Relaxed crystal structures

Mn3SnB (Pm-3m), relaxed in r2SCAN:
{"group": "Pm-3m", "cell": {"a": 4.169}, "sites": [["Sn", "1a", 0, 0, 0], ["B", "1b", 0.5, 0.5, 0.5], ["Mn", "3c", 0, 0.5, 0.5]]}

Mn3BSb (Pm-3m), relaxed in r2SCAN:
{"group": "Pm-3m", "cell": {"a": 4.2}, "sites": [["Sb", "1a", 0, 0, 0], ["B", "1b", 0.5, 0.5, 0.5], ["Mn", "3c", 0, 0.5, 0.5]]}

Mn2Pd2B (Cmmm), relaxed in r2SCAN:
{"group": "Cmmm", "cell": {"a": 5.669, "b": 6.155, "c": 3.992}, "sites": [["Mn", "2a", 0, 0, 0], ["Mn", "2b", 0.5, 0, 0], ["Pd", "4f", 0.25, 0.25, 0.5], ["B", "2c", 0.5, 0, 0.5]]}

WMnB (Fmmm), relaxed in r2SCAN:
{"group": "Fmmm", "cell": {"a": 4.601, "b": 7.646, "c": 7.759}, "sites": [["Mn", "8h", 0, 0.1713, 0], ["W", "8i", 0, 0, 0.3338], ["B", "8f", 0.25, 0.25, 0.25]]}

ThMn2B2 (I4/mmm), relaxed in r2SCAN:
{"group": "I4/mmm", "cell": {"a": 3.807, "c": 9.434}, "sites": [["Th", "2a", 0, 0, 0], ["Mn", "4d", 0, 0.5, 0.25], ["B", "4e", 0, 0, 0.3961]]}
